Relaxed crystal structures

MnPt2B (C2/m), relaxed in PBE:
{"group": "C2/m", "cell": {"a": 6.655, "b": 5.504, "c": 6.075, "beta": 106.8}, "sites": [["Mn", "4i", 0.2519, 0, 0.5108], ["Pt", "8j", 0.9222, 0.2497, 0.2098], ["B", "4i", 0.1502, 0, 0.0983]]}
